Relaxed crystal structures

CuZn4AlS6 (C2), relaxed in HSE06:
{"group": "C2", "cell": {"a": 5.382, "b": 16.165, "c": 5.396, "beta": 90}, "sites": [["Al", "2a", 0, 0, 0], ["Zn", "2b", 0, 0.5008, 0.5], ["Cu", "2b", 0, 0.1634, 0.5], ["Zn", "2a", 0, 0.6681, 0], ["Zn", "2a", 0, 0.3268, 0], ["Zn", "2b", 0, 0.8276, 0.5], ["S", "4c", 0.243, 0.0797, 0.2431], ["S", "4c", 0.247, 0.2473, 0.7449], ["S", "4c", 0.2566, 0.4172, 0.2443]]}

CuZn4AlS6 (C222), relaxed in HSE06:
{"group": "C222", "cell": {"a": 5.395, "b": 16.084, "c": 5.4}, "sites": [["Al", "2a", 0, 0, 0], ["Cu", "2c", 0.5, 0, 0.5], ["Zn", "4g", 0, 0.3339, 0], ["Zn", "4h", 0, 0.1642, 0.5], ["S", "8l", 0.2456, 0.0801, 0.244], ["S", "4k", 0.25, 0.25, 0.7458]]}

CuZn4AlS6 (P21), relaxed in HSE06:
{"group": "P2_1", "cell": {"a": 7.621, "b": 6.246, "c": 10.043, "beta": 100.95}, "sites": [["Cu", "2a", 0.7236, 0, 0.8928], ["Al", "2a", 0.2224, -0.0061, 0.8875], ["Zn", "2a", 0.0527, -0.0033, 0.2174], ["Zn", "2a", 0.5563, -0.004, 0.2206], ["Zn", "2a", 0.3872, -0.0018, 0.5581], ["Zn", "2a", 0.8918, -0.0024, 0.5569], ["S", "2a", 0.7236, 0.3727, 0.8959], ["S", "2a", 0.2233, 0.3569, 0.8886], ["S", "2a", 0.0497, 0.3741, 0.2171], ["S", "2a", 0.558, 0.3737, 0.2171], ["S", "2a", 0.3893, 0.3739, 0.5538], ["S", "2a", 0.8885, 0.3732, 0.5584]]}

CuZn2AlS4 (Pc), relaxed in HSE06:
{"group": "Pn", "cell": {"a": 7.564, "b": 6.567, "c": 6.23, "beta": 90.02}, "sites": [["Cu", "2a", 0.125, 0.8318, 0], ["Al", "2a", 0.3741, 0.3318, -0.0067], ["Zn", "2a", 0.6233, 0.8297, -0.0047], ["Zn", "2a", 0.8747, 0.3401, -0.006], ["S", "2a", 0.1185, 0.8319, 0.3726], ["S", "2a", 0.3761, 0.3279, 0.357], ["S", "2a", 0.63, 0.8317, 0.3731], ["S", "2a", 0.8724, 0.3441, 0.3722]]}
